Relaxed point defects in InGa3Se5 (P3m1)

Each is one defect in a periodic cell, named by the atoms that it adds and removes. Nearby atoms may have rearranged, and its site needn't be the most stable one. Unless it was free, the lattice is the bulk crystal's, which may come from another functional.

One In vacancy (Ga21In6Se35, charge +1), loosely relaxed in r2SCAN+rVV10:
62
Lattice="-7.7036 6.6715 0 -9.6295 -3.3358 0 -1.9259 3.3358 17.5434" pbc="T T T"
Se -11.495 -0.001 0.036
Se -9.616 3.385 0.018
Se -5.784 3.379 0.031
Se -3.885 -0.037 0.108
Se -13.557 3.389 0.115
Se -7.696 -0.055 0.154
Se -17.317 3.361 0.184
Ga -7.719 2.217 1.044
Ga -3.861 2.24 1.011
Ga -11.579 2.262 0.996
Ga -9.625 5.577 1.168
Ga -9.663 -1.087 1.296
Ga -5.769 -1.101 1.317
Ga -15.417 2.185 1.272
Se -3.61 2.349 3.341
Se -11.692 2.367 3.335
Se -7.633 2.266 3.382
Se -9.678 5.616 3.514
Se -9.362 -1.174 3.635
Se -15.43 2.446 3.592
Se -5.939 -1.178 3.679
In -9.826 1.208 4.702
In -5.437 1.147 4.776
In -7.686 4.472 5.073
In -13.638 1.13 5.154
In -1.735 1.142 5.236
In -11.596 4.481 5.244
Se -11.523 0.125 6.49
Se -5.875 3.103 6.488
Se -9.613 3.195 6.464
Se -15.412 4.594 6.503
Se -11.482 6.713 6.596
Se -13.517 3.247 6.876
Se -7.664 6.553 6.906
Se -9.636 -1.04 9.78
Se -11.56 2.283 9.79
Se -7.708 2.281 9.771
Se -3.854 2.291 9.769
Se -13.497 5.634 9.773
Se -9.648 5.609 9.784
Se -5.782 5.602 9.816
Ga -13.484 1.162 10.906
Ga -9.638 1.181 10.893
Ga -5.788 1.185 10.888
Ga -15.427 4.514 10.887
Ga -11.592 4.514 10.888
Ga -7.733 4.499 10.897
Ga -9.647 7.849 10.879
Ga -9.641 1.176 13.325
Ga -5.792 1.186 13.326
Ga -15.435 4.517 13.323
Ga -11.581 4.503 13.325
Ga -7.729 4.495 13.328
Ga -3.857 4.511 13.335
Ga -9.645 7.845 13.319
Se -17.348 5.624 14.448
Se -13.497 5.625 14.442
Se -9.643 5.615 14.443
Se -5.789 5.618 14.436
Se -11.551 2.283 14.453
Se -7.71 2.281 14.455
Se -3.851 2.287 14.451

One In vacancy (Ga21In6Se35, charge -1), loosely relaxed in r2SCAN+rVV10:
62
Lattice="-7.7036 6.6715 0 -9.6295 -3.3358 0 -1.9259 3.3358 17.5434" pbc="T T T"
Se -9.529 3.375 0.026
Se -11.494 0 0.058
Se -3.785 0.066 0.068
Se -13.498 3.383 0.081
Se -5.718 3.366 0.148
Se -7.628 0.018 0.162
Se -17.237 3.382 0.172
Ga -11.522 2.286 0.979
Ga -9.586 5.598 1.118
Ga -7.661 2.236 1.226
Ga -3.779 2.27 1.233
Ga -5.648 -1.071 1.29
Ga -9.589 -1.043 1.253
Ga -15.351 2.211 1.323
Se -11.77 2.336 3.288
Se -9.629 5.634 3.438
Se -7.568 2.25 3.54
Se -4.009 2.182 3.53
Se -9.438 -1.149 3.573
Se -5.931 -1.069 3.56
Se -15.463 2.491 3.632
In -9.818 1.258 4.641
In -1.95 1.294 5.045
In -11.649 4.566 5.023
In -13.721 1.105 5.133
In -7.734 4.546 5.209
In -6.079 0.638 6.086
Se -9.695 3.217 6.399
Se -11.579 0.225 6.453
Se -15.338 4.934 6.515
Se -5.903 3.307 6.7
Se -13.505 3.445 6.731
Se -11.293 6.592 6.675
Se -7.966 6.739 6.704
Se -9.626 -1.08 9.726
Se -7.696 2.226 9.745
Se -3.836 2.248 9.726
Se -11.536 2.254 9.743
Se -13.45 5.598 9.749
Se -9.608 5.565 9.745
Se -5.76 5.587 9.732
Ga -13.472 1.138 10.837
Ga -15.404 4.483 10.822
Ga -7.689 4.468 10.841
Ga -9.628 7.803 10.833
Ga -9.635 1.126 10.857
Ga -5.762 1.144 10.856
Ga -11.538 4.476 10.858
Ga -9.624 1.133 13.29
Ga -5.767 1.142 13.289
Ga -15.402 4.473 13.263
Ga -11.55 4.46 13.29
Ga -7.686 4.456 13.274
Ga -3.844 4.475 13.274
Ga -9.622 7.8 13.269
Se -11.54 2.237 14.42
Se -7.685 2.243 14.417
Se -3.826 2.252 14.403
Se -17.318 5.573 14.399
Se -13.469 5.583 14.406
Se -9.601 5.573 14.396
Se -5.76 5.587 14.398

One In vacancy (Ga21In6Se35, charge -3), relaxed in r2SCAN+rVV10:
62
Lattice="-7.7036 6.6715 0 -9.6295 -3.3358 0 -1.9259 3.3358 17.5434" pbc="T T T"
Se -11.564 -0.025 0.131
Se -3.823 -0.021 0.128
Se -7.697 -0.057 0.182
Se -13.49 3.307 0.193
Se -9.628 3.302 0.168
Se -5.768 3.294 0.155
Se -7.664 6.637 0.189
Ga -9.68 -1.123 1.336
Ga -5.726 -1.12 1.333
Ga -11.581 2.196 1.266
Ga -7.701 2.162 1.258
Ga -3.849 2.193 1.276
Ga -9.607 5.549 1.255
Ga -15.404 2.144 1.372
Se -9.458 -1.201 3.607
Se -5.905 -1.218 3.606
Se -11.505 2.187 3.574
Se -3.852 2.232 3.58
Se -7.691 2.283 3.558
Se -15.41 2.411 3.649
Se -9.691 5.537 3.562
In -9.549 0.998 5.335
In -5.859 0.981 5.292
In -1.789 1.105 5.259
In -13.564 1.222 5.325
In -7.665 4.576 5.333
In -11.707 4.401 5.356
Se -11.625 -0.009 6.647
Se -9.628 3.31 6.595
Se -11.519 6.692 6.64
Se -7.709 -0.175 6.674
Se -5.8 3.256 6.661
Se -13.567 3.346 6.781
Se -7.67 6.712 6.751
Se -9.63 -1.061 9.629
Se -7.703 2.247 9.625
Se -11.55 2.264 9.612
Se -3.848 2.259 9.65
Se -13.469 5.599 9.625
Se -9.619 5.592 9.609
Se -5.775 5.585 9.633
Ga -5.791 1.143 10.735
Ga -13.473 1.163 10.729
Ga -9.645 1.162 10.744
Ga -15.413 4.487 10.708
Ga -11.548 4.488 10.728
Ga -7.717 4.471 10.728
Ga -9.624 7.813 10.723
Ga -9.628 1.126 13.184
Ga -5.791 1.141 13.173
Ga -15.416 4.474 13.152
Ga -11.575 4.458 13.168
Ga -7.717 4.47 13.168
Ga -3.845 4.485 13.167
Ga -9.63 7.798 13.161
Se -11.543 2.24 14.331
Se -7.698 2.253 14.328
Se -3.842 2.25 14.296
Se -17.325 5.566 14.316
Se -13.489 5.585 14.311
Se -9.638 5.577 14.308
Se -5.772 5.588 14.3

One In vacancy (Ga21In6Se35, charge -2, atomic moments summing to 0.7 μB), loosely relaxed in r2SCAN+rVV10:
62
Lattice="-7.7036 6.6715 0 -9.6295 -3.3358 0 -1.9259 3.3358 17.5434" pbc="T T T"
Se -11.558 -0.012 0.141
Se -3.821 -0.016 0.133
Se -5.774 3.287 0.142
Se -7.69 -0.035 0.17
Se -13.489 3.312 0.159
Se -9.616 3.306 0.152
Se -7.68 6.645 0.184
Ga -11.581 2.221 1.237
Ga -9.611 5.538 1.248
Ga -9.666 -1.104 1.311
Ga -5.728 -1.118 1.3
Ga -15.405 2.146 1.323
Ga -7.703 2.171 1.257
Ga -3.849 2.199 1.254
Se -9.471 -1.252 3.596
Se -11.505 2.161 3.551
Se -3.831 2.244 3.57
Se -7.675 2.277 3.571
Se -15.455 2.407 3.604
Se -13.601 5.439 3.579
Se -9.687 5.569 3.562
In -9.523 0.928 5.243
In -5.783 0.982 5.23
In -13.617 1.257 5.247
In -1.828 1.141 5.301
In -11.625 4.398 5.26
In -7.703 4.587 5.357
Se -11.645 0.098 6.635
Se -9.627 3.224 6.607
Se -5.807 3.261 6.648
Se -11.495 6.649 6.645
Se -7.62 -0.239 6.685
Se -13.634 3.503 6.678
Se -7.65 6.759 6.745
Se -9.627 5.575 9.631
Se -9.632 -1.072 9.652
Se -7.708 2.242 9.66
Se -3.851 2.244 9.666
Se -11.56 2.252 9.659
Se -13.462 5.595 9.666
Se -5.772 5.576 9.654
Ga -15.41 4.477 10.734
Ga -7.716 4.475 10.75
Ga -9.631 7.796 10.742
Ga -13.486 1.137 10.764
Ga -9.648 1.142 10.765
Ga -5.791 1.14 10.768
Ga -11.548 4.476 10.767
Ga -9.646 1.133 13.201
Ga -5.791 1.138 13.202
Ga -15.417 4.473 13.176
Ga -11.565 4.469 13.203
Ga -7.719 4.467 13.189
Ga -3.861 4.468 13.199
Ga -9.637 7.799 13.182
Se -11.558 2.243 14.342
Se -7.708 2.246 14.336
Se -3.845 2.241 14.328
Se -17.331 5.573 14.323
Se -13.488 5.581 14.33
Se -9.626 5.583 14.334
Se -5.781 5.585 14.32

One Ga vacancy (Ga20In7Se35, charge +1), relaxed in r2SCAN+rVV10:
62
Lattice="-7.7036 6.6715 0 -9.6295 -3.3358 0 -1.9259 3.3358 17.5434" pbc="T T T"
Se -11.517 -0.091 0.11
Se -7.668 -0.087 0.126
Se -3.826 -0.1 0.119
Se -13.459 3.237 0.104
Se -9.601 3.248 0.109
Se -5.748 3.24 0.111
Se -7.673 6.57 0.132
Ga -9.605 -1.203 1.202
Ga -5.755 -1.216 1.205
Ga -15.382 2.123 1.207
Ga -11.536 2.133 1.193
Ga -7.687 2.144 1.203
Ga -3.825 2.132 1.193
Ga -9.618 5.461 1.212
Se -9.632 -1.186 3.541
Se -5.773 -1.181 3.546
Se -15.41 2.162 3.543
Se -11.544 2.167 3.535
Se -7.698 2.168 3.541
Se -3.841 2.154 3.535
Se -9.632 5.489 3.553
In -9.632 1.043 5.235
In -13.491 1.061 5.223
In -5.787 1.059 5.243
In -1.938 1.035 5.267
In -15.424 4.394 5.254
In -11.573 4.388 5.275
In -7.716 4.391 5.259
Se -11.581 -0.058 6.645
Se -7.708 -0.058 6.67
Se -13.511 3.271 6.671
Se -9.642 3.257 6.676
Se -5.783 3.282 6.669
Se -11.586 6.609 6.698
Se -7.717 6.603 6.686
Se -9.755 -0.918 9.576
Se -11.686 2.438 9.661
Se -7.716 2.415 9.705
Se -3.995 2.432 9.699
Se -9.751 5.656 9.732
Se -13.72 5.671 10.035
Se -5.91 5.899 10.02
Ga -9.762 7.957 10.642
Ga -9.747 1.321 10.652
Ga -13.541 1.309 10.895
Ga -5.851 1.309 10.899
Ga -11.662 4.565 10.912
Ga -7.817 4.585 10.883
Ga -15.807 4.789 11.12
Ga -9.533 1.142 13.06
Ga -9.508 7.808 13.067
Ga -7.567 4.485 13.344
Ga -3.833 4.515 13.335
Ga -5.646 1.104 13.368
Ga -11.512 4.503 13.367
Se -16.789 5.319 13.425
Se -11.41 2.186 14.334
Se -7.675 2.203 14.305
Se -3.628 2.253 14.304
Se -13.434 5.574 14.276
Se -9.518 5.662 14.285
Se -5.696 5.545 14.377

One Ga vacancy (Ga20In7Se35, charge +3), loosely relaxed in r2SCAN+rVV10:
62
Lattice="-7.7036 6.6715 0 -9.6295 -3.3358 0 -1.9259 3.3358 17.5434" pbc="T T T"
Se -3.811 -0.056 0.247
Se -5.714 3.235 0.212
Se -13.401 3.291 0.197
Se -9.569 3.275 0.236
Se -7.696 6.671 0.24
Se -11.49 -0.078 0.252
Se -7.686 -0.081 0.288
Ga -15.369 2.165 1.166
Ga -5.742 -1.179 1.324
Ga -11.508 2.153 1.296
Ga -7.661 2.159 1.319
Ga -3.79 2.163 1.323
Ga -9.593 5.496 1.317
Ga -9.609 -1.153 1.427
Se -15.578 2.319 3.492
Se -5.767 -1.156 3.668
Se -11.451 2.144 3.655
Se -7.672 2.141 3.665
Se -3.764 2.146 3.702
Se -9.613 5.543 3.667
Se -9.628 -1.157 3.818
In -13.674 1.208 4.871
In -7.705 4.344 5.302
In -11.527 4.395 5.297
In -5.743 1.078 5.362
In -9.522 1.004 5.502
In -1.875 1.018 5.533
In -15.341 4.407 5.45
Se -13.398 3.13 6.675
Se -5.63 3.353 6.663
Se -9.617 3.267 6.774
Se -7.624 6.514 6.799
Se -11.571 6.577 6.812
Se -7.563 -0.086 6.892
Se -11.447 -0.103 7.243
Se -10.079 -0.889 9.075
Se -4.15 2.135 9.616
Se -7.793 2.199 9.584
Se -11.778 2.425 9.579
Se -9.823 5.531 9.613
Se -5.934 5.649 9.657
Ga -9.868 1.209 10.492
Ga -7.788 4.466 10.536
Ga -4.069 4.469 10.545
Se -14.16 5.301 10.529
Ga -9.808 7.841 10.476
Ga -6.021 1.084 10.851
Ga -11.743 4.485 10.87
Ga -9.591 1.206 12.932
Ga -15.008 4.709 12.859
Ga -9.513 7.887 12.93
Ga -13.372 1.2 12.986
Ga -7.63 4.587 13.011
Ga -5.683 1.257 13.274
Ga -11.436 4.559 13.273
Se -17.08 5.611 13.888
Se -5.635 5.794 13.929
Se -7.702 2.377 14.15
Se -11.451 2.248 14.194
Se -3.672 2.361 14.164
Se -9.47 5.738 14.172
Se -13.335 5.702 14.385

One Ga vacancy (Ga20In7Se35, charge -1), loosely relaxed in r2SCAN+rVV10:
62
Lattice="-7.7036 6.6715 0 -9.6295 -3.3358 0 -1.9259 3.3358 17.5434" pbc="T T T"
Se -11.53 -0.029 0.014
Se -7.682 -0.012 0.034
Se -3.824 -0.005 0.026
Se -17.287 3.317 0.044
Se -13.459 3.316 0.012
Se -9.598 3.323 0.017
Se -5.737 3.331 0.029
Ga -9.613 -1.121 1.114
Ga -5.761 -1.132 1.098
Ga -15.373 2.213 1.13
Ga -11.532 2.207 1.078
Ga -7.679 2.217 1.099
Ga -3.829 2.213 1.121
Ga -9.61 5.543 1.101
Se -9.619 -1.132 3.447
Se -5.774 -1.12 3.433
Se -11.551 2.209 3.418
Se -7.687 2.221 3.434
Se -9.62 5.565 3.436
Se -15.39 2.211 3.458
Se -3.846 2.221 3.454
In -9.632 1.088 5.142
In -11.566 4.425 5.147
In -13.48 1.1 5.187
In -5.791 1.098 5.174
In -1.934 1.093 5.19
In -15.414 4.422 5.187
In -7.714 4.437 5.162
Se -9.646 3.309 6.55
Se -11.551 -0.016 6.583
Se -7.721 -0.023 6.576
Se -13.484 3.325 6.589
Se -5.795 3.33 6.58
Se -11.581 6.638 6.574
Se -7.719 6.649 6.589
Se -7.711 2.231 9.729
Se -3.943 2.225 9.705
Se -11.611 2.273 9.728
Se -9.735 5.553 9.741
Se -17.334 5.51 9.966
Se -5.873 5.707 10.061
Se -13.723 5.481 10.249
Ga -9.689 1.176 10.825
Ga -9.759 7.786 10.842
Ga -13.502 1.096 10.877
Ga -7.828 4.417 10.9
Ga -5.832 1.191 10.993
Ga -11.586 4.433 10.991
Ga -15.659 4.432 11.685
Ga -9.585 1.17 13.251
Ga -7.668 4.457 13.329
Ga -3.812 4.476 13.31
Ga -9.619 7.806 13.267
Ga -5.694 1.127 13.428
Ga -11.516 4.521 13.421
Se -17.033 5.442 13.866
Se -5.725 5.766 14.068
Se -13.41 5.602 14.425
Se -11.483 2.22 14.453
Se -7.678 2.247 14.474
Se -3.743 2.297 14.489
Se -9.539 5.626 14.469

One Ga vacancy (Ga20In7Se35, charge -3), loosely relaxed in r2SCAN+rVV10:
62
Lattice="-7.7036 6.6715 0 -9.6295 -3.3358 0 -1.9259 3.3358 17.5434" pbc="T T T"
Se -11.546 0.006 0.02
Se -7.706 0.025 0.042
Se -17.312 3.341 0.005
Se -13.437 3.34 0.011
Se -9.591 3.332 0.021
Se -5.745 3.347 0.02
Ga -9.636 -1.105 1.09
Ga -5.769 -1.093 1.089
Ga -11.528 2.233 1.104
Ga -3.844 2.229 1.091
Ga -15.383 2.25 1.089
Ga -7.677 2.261 1.122
Ga -9.626 5.582 1.094
Se -9.629 -1.153 3.436
Se -5.768 -1.168 3.44
Se -15.402 2.167 3.441
Se -3.848 2.183 3.435
Se -9.63 5.494 3.45
Se -11.542 2.171 3.453
Se -7.688 2.18 3.464
In -13.493 1.031 5.193
In -9.639 1.032 5.194
In -5.785 1.031 5.181
In -1.94 1.026 5.166
In -15.414 4.367 5.172
In -11.566 4.366 5.201
In -7.711 4.372 5.203
Se -11.572 -0.09 6.593
Se -7.718 -0.089 6.592
Se -5.792 3.248 6.605
Se -13.505 3.256 6.597
Se -9.644 3.252 6.609
Se -11.569 6.595 6.598
Se -7.719 6.605 6.588
Se -7.729 2.22 9.891
Se -11.572 2.311 9.878
Se -3.864 2.264 9.886
Se -17.314 5.603 9.943
Se -13.492 5.584 9.941
Se -9.583 5.607 9.897
Se -5.782 5.62 9.912
Ga -9.699 1.119 10.984
Ga -5.784 1.105 10.979
Ga -13.534 1.181 10.962
Ga -7.646 4.468 10.966
Ga -11.567 4.553 10.986
Ga -9.605 7.869 10.976
Ga -15.437 4.486 11.831
Ga -9.704 1.103 13.41
Ga -5.764 1.101 13.412
Ga -7.615 4.495 13.399
Ga -3.927 4.525 13.404
Ga -11.58 4.585 13.421
Ga -9.585 7.882 13.417
Se -7.727 2.235 14.462
Se -11.589 2.322 14.479
Se -3.849 2.283 14.496
Se -17.322 5.617 14.457
Se -13.461 5.624 14.492
Se -9.553 5.611 14.488
Se -5.773 5.613 14.479
Se -5.772 3.349 17.539

One Ga vacancy (Ga20In7Se35, charge +2, atomic moments summing to 0.7 μB), relaxed in r2SCAN+rVV10:
62
Lattice="-7.7036 6.6715 0 -9.6295 -3.3358 0 -1.9259 3.3358 17.5434" pbc="T T T"
Se -13.396 3.287 0.147
Se -11.478 -0.08 0.202
Se -7.689 -0.085 0.247
Se -3.808 -0.057 0.191
Se -5.711 3.235 0.156
Se -9.566 3.274 0.184
Se -7.696 6.679 0.194
Ga -15.37 2.165 1.111
Ga -5.738 -1.18 1.275
Ga -11.504 2.15 1.251
Ga -7.655 2.16 1.27
Ga -3.782 2.165 1.267
Ga -9.59 5.494 1.268
Ga -9.609 -1.152 1.401
Se -15.568 2.327 3.433
Se -5.77 -1.165 3.615
Se -11.444 2.138 3.606
Se -7.679 2.128 3.609
Se -3.748 2.139 3.636
Se -9.609 5.554 3.611
Se -9.619 -1.148 3.794
In -13.672 1.199 4.816
In -7.693 4.339 5.23
In -11.52 4.396 5.249
In -5.736 1.077 5.303
In -15.335 4.399 5.442
In -9.528 0.994 5.523
In -1.851 1.03 5.529
Se -13.375 3.114 6.626
Se -5.623 3.354 6.599
Se -9.603 3.284 6.721
Se -11.564 6.582 6.744
Se -7.615 6.492 6.766
Se -7.543 -0.086 6.859
Se -11.447 -0.102 7.25
Se -10.099 -0.891 9.118
Se -4.163 2.146 9.646
Se -7.791 2.204 9.62
Se -11.781 2.427 9.629
Se -9.84 5.528 9.646
Se -5.939 5.653 9.716
Ga -9.859 1.22 10.538
Ga -9.838 7.835 10.531
Ga -7.799 4.474 10.612
Ga -4.075 4.468 10.615
Se -14.161 5.318 10.593
Ga -6.021 1.11 10.926
Ga -11.741 4.494 10.928
Ga -15.007 4.703 12.915
Ga -13.382 1.183 13.046
Ga -9.591 1.207 12.988
Ga -9.527 7.889 12.978
Ga -7.657 4.57 13.063
Ga -5.694 1.273 13.33
Ga -11.438 4.558 13.323
Se -17.085 5.608 13.939
Se -5.648 5.792 13.99
Se -7.72 2.371 14.248
Se -9.483 5.748 14.246
Se -11.457 2.243 14.251
Se -3.673 2.356 14.254
Se -13.34 5.701 14.436

One Se vacancy (Ga21In7Se34, charge +2), loosely relaxed in r2SCAN+rVV10:
62
Lattice="-7.7036 6.6715 0 -9.6295 -3.3358 0 -1.9259 3.3358 17.5434" pbc="T T T"
Se -9.619 -3.327 0.027
Se -7.693 -0.033 0.03
Se -3.819 -0.002 0.034
Se -5.792 3.352 0.029
Se -11.532 0.035 0.097
Se -13.453 3.289 0.109
Se -9.655 3.323 0.117
Ga -9.626 -1.125 1.112
Ga -5.764 -1.126 1.075
Ga -15.44 2.231 1.11
Ga -7.699 2.206 1.073
Ga -3.854 2.232 1.064
Ga -9.601 5.578 1.105
Ga -11.556 2.215 1.256
Se -5.549 -1.04 3.424
Se -7.724 1.975 3.425
Se -4.059 2.355 3.412
Se -9.636 -1.094 3.486
Se -15.41 2.236 3.486
Se -9.615 5.535 3.484
Se -11.545 2.207 3.622
In -2.163 1.218 4.773
In -7.702 4.18 4.798
In -15.185 4.56 4.799
In -13.44 1.095 5.362
In -9.67 1.121 5.396
In -5.809 1.091 5.437
In -11.577 4.382 5.377
Se -11.544 -0.224 6.633
Se -7.761 -0.207 6.625
Se -13.648 3.357 6.641
Se -9.496 3.439 6.637
Se -5.911 3.437 6.604
Se -11.422 6.708 6.598
Se -11.55 2.234 9.756
Se -7.693 2.229 9.788
Se -3.858 2.24 9.784
Se -17.327 5.559 9.786
Se -13.47 5.57 9.778
Se -9.612 5.577 9.778
Se -5.786 5.573 9.776
Ga -13.491 1.134 10.88
Ga -9.637 1.122 10.881
Ga -5.78 1.114 10.901
Ga -15.406 4.455 10.894
Ga -11.55 4.458 10.876
Ga -7.707 4.459 10.899
Ga -9.644 7.797 10.891
Ga -9.642 1.128 13.318
Ga -5.788 1.123 13.332
Ga -15.402 4.471 13.328
Ga -11.556 4.46 13.317
Ga -7.708 4.459 13.335
Ga -3.857 4.457 13.321
Ga -9.633 7.797 13.327
Se -11.555 2.237 14.444
Se -3.847 2.232 14.449
Se -17.326 5.579 14.444
Se -5.768 5.577 14.445
Se -7.706 2.23 14.453
Se -13.465 5.572 14.45
Se -9.628 5.572 14.45

One Se vacancy (Ga21In7Se34, charge -2), loosely relaxed in r2SCAN+rVV10:
62
Lattice="-7.7036 6.6715 0 -9.6295 -3.3358 0 -1.9259 3.3358 17.5434" pbc="T T T"
Se -11.569 0.019 0.048
Se -7.712 0.006 0.038
Se -3.854 0.017 0.04
Se -17.321 3.346 0.046
Se -13.464 3.344 0.043
Se -9.626 3.338 0.032
Se -5.786 3.352 0.048
Ga -9.647 -1.094 1.125
Ga -5.785 -1.089 1.118
Ga -11.556 2.247 1.124
Ga -7.716 2.236 1.112
Ga -3.87 2.245 1.125
Ga -15.406 2.251 1.12
Ga -9.632 5.579 1.111
Se -7.703 2.199 3.447
Se -9.628 -1.146 3.462
Se -5.783 -1.139 3.458
Se -15.404 2.203 3.457
Se -11.553 2.197 3.457
Se -3.85 2.199 3.459
Se -9.627 5.535 3.451
In -13.489 1.065 5.194
In -9.636 1.061 5.176
In -5.787 1.066 5.184
In -1.934 1.06 5.198
In -15.416 4.399 5.209
In -11.564 4.407 5.18
In -7.71 4.407 5.181
Se -11.559 -0.052 6.594
Se -7.725 -0.048 6.602
Se -13.483 3.286 6.597
Se -9.643 3.286 6.577
Se -5.792 3.289 6.59
Se -11.579 6.623 6.597
Se -7.72 6.624 6.61
Se -3.65 2.233 9.848
Se -7.549 2.262 9.781
Se -9.657 5.481 9.809
Se -11.397 2.074 9.868
Se -13.588 5.483 9.925
Se -5.797 5.723 9.878
Ga -5.63 1.085 10.837
Ga -16.161 4.975 10.849
Ga -9.167 7.745 10.811
Ga -9.287 0.82 10.86
Ga -13.477 1.146 10.864
Ga -11.569 4.344 10.878
Ga -7.663 4.472 10.855
Ga -15.591 4.564 13.229
Ga -9.628 1.131 13.319
Ga -5.762 1.163 13.283
Ga -11.57 4.445 13.309
Ga -7.742 4.46 13.295
Ga -3.893 4.488 13.307
Ga -9.635 7.835 13.298
Se -13.529 5.575 14.353
Se -5.82 5.65 14.379
Se -11.585 2.245 14.468
Se -7.664 2.256 14.469
Se -3.882 2.276 14.483
Se -9.648 5.55 14.47
Se -17.398 5.635 14.613

One Se vacancy (Ga21In7Se34, charge -1, atomic moments summing to 0.6 μB), relaxed in r2SCAN+rVV10:
62
Lattice="-7.7036 6.6715 0 -9.6295 -3.3358 0 -1.9259 3.3358 17.5434" pbc="T T T"
Se -9.625 3.33 0.043
Se -11.552 0.002 0.054
Se -7.702 -0.005 0.051
Se -3.857 0.005 0.053
Se -13.475 3.33 0.057
Se -5.776 3.329 0.058
Se -7.711 6.669 0.06
Ga -9.636 -1.111 1.138
Ga -5.785 -1.114 1.136
Ga -15.418 2.225 1.134
Ga -11.555 2.227 1.137
Ga -7.709 2.223 1.134
Ga -3.856 2.229 1.141
Ga -9.646 5.558 1.133
Se -9.629 -1.131 3.468
Se -5.78 -1.124 3.47
Se -15.403 2.209 3.467
Se -11.554 2.204 3.469
Se -7.7 2.206 3.467
Se -3.853 2.21 3.474
Se -9.631 5.544 3.465
In -13.486 1.076 5.214
In -9.637 1.076 5.194
In -5.79 1.079 5.213
In -1.937 1.076 5.209
In -15.416 4.414 5.205
In -11.565 4.415 5.195
In -7.706 4.421 5.188
Se -11.558 -0.042 6.612
Se -7.729 -0.043 6.615
Se -13.49 3.302 6.607
Se -9.64 3.302 6.589
Se -5.794 3.304 6.609
Se -11.575 6.632 6.612
Se -7.719 6.64 6.611
Se -11.424 2.086 9.826
Se -7.624 2.226 9.768
Se -3.717 2.269 9.819
Se -9.651 5.529 9.792
Se -5.845 5.74 9.836
Se -13.587 5.497 9.876
Ga -5.68 1.098 10.822
Ga -13.506 1.185 10.847
Ga -7.697 4.463 10.843
Ga -15.985 4.861 10.845
Ga -9.277 7.825 10.816
Ga -9.4 0.839 10.866
Ga -11.562 4.365 10.857
Ga -9.616 1.096 13.326
Ga -5.76 1.143 13.263
Ga -11.551 4.446 13.286
Ga -15.532 4.534 13.261
Ga -7.719 4.452 13.281
Ga -3.874 4.494 13.282
Ga -9.585 7.845 13.306
Se -11.553 2.236 14.432
Se -7.67 2.236 14.436
Se -3.85 2.263 14.416
Se -13.497 5.567 14.359
Se -9.627 5.573 14.421
Se -5.798 5.617 14.386
Se -17.361 5.616 14.595

One interstitial In atom (Ga21In8Se35, charge +1), relaxed in r2SCAN+rVV10:
64
Lattice="-7.7036 6.6715 0 -9.6295 -3.3358 0 -1.9259 3.3358 17.5434" pbc="T T T"
Ga -9.611 -1.024 1.035
Ga -15.396 2.299 1.018
Ga -7.688 2.3 1.01
Ga -9.616 5.628 1.018
Ga -5.765 -1.038 1.054
Ga -11.563 2.283 1.062
Ga -3.832 2.289 1.07
Se -7.663 2.241 3.335
Se -15.306 2.357 3.347
Se -9.679 5.705 3.346
Se -9.604 -1.074 3.369
Se -5.735 -0.993 3.39
Se -11.499 2.351 3.392
Se -3.871 2.353 3.405
In -7.686 4.552 4.749
In -9.616 1.108 5.021
In -5.764 1.172 5.135
In -13.383 1.256 5.102
In -1.99 1.264 5.078
In -15.326 4.585 5.079
In -11.583 4.575 5.118
Se -9.611 3.387 6.365
Se -5.77 3.462 6.401
Se -7.696 6.795 6.366
Se -7.711 0.107 6.543
Se -11.525 0.099 6.557
Se -13.48 3.433 6.562
Se -11.534 6.765 6.56
In -7.764 4.598 8.07
Se -11.553 2.177 9.87
Se -3.87 2.192 9.875
Se -17.364 5.498 9.872
Se -13.523 5.523 9.866
Se -7.71 2.158 10.019
Se -9.707 5.517 10.12
Se -5.762 5.528 10.087
Ga -13.42 1.042 11.045
Ga -9.686 1.03 11.023
Ga -5.751 1.035 11.031
Ga -15.437 4.489 11.047
Ga -11.701 4.352 11.053
Ga -9.677 7.83 11.051
Ga -7.727 4.382 11.188
Ga -9.667 1.076 13.454
Ga -15.431 4.445 13.465
Ga -11.625 4.384 13.47
Ga -3.845 4.387 13.467
Ga -13.482 7.739 13.457
Ga -9.665 7.784 13.47
Ga -7.716 4.416 13.576
Se -9.682 5.539 14.55
Se -11.566 2.182 14.597
Se -7.71 2.16 14.568
Se -3.876 2.188 14.605
Se -17.353 5.534 14.58
Se -13.501 5.536 14.591
Se -5.748 5.548 14.565
Se -11.537 0.072 17.522
Se -13.465 3.401 17.528
Se -9.596 3.401 17.515
Se -5.765 3.407 17.535
Se -11.553 6.733 17.531
Se -7.666 6.738 17.525
Se -15.389 6.751 17.533
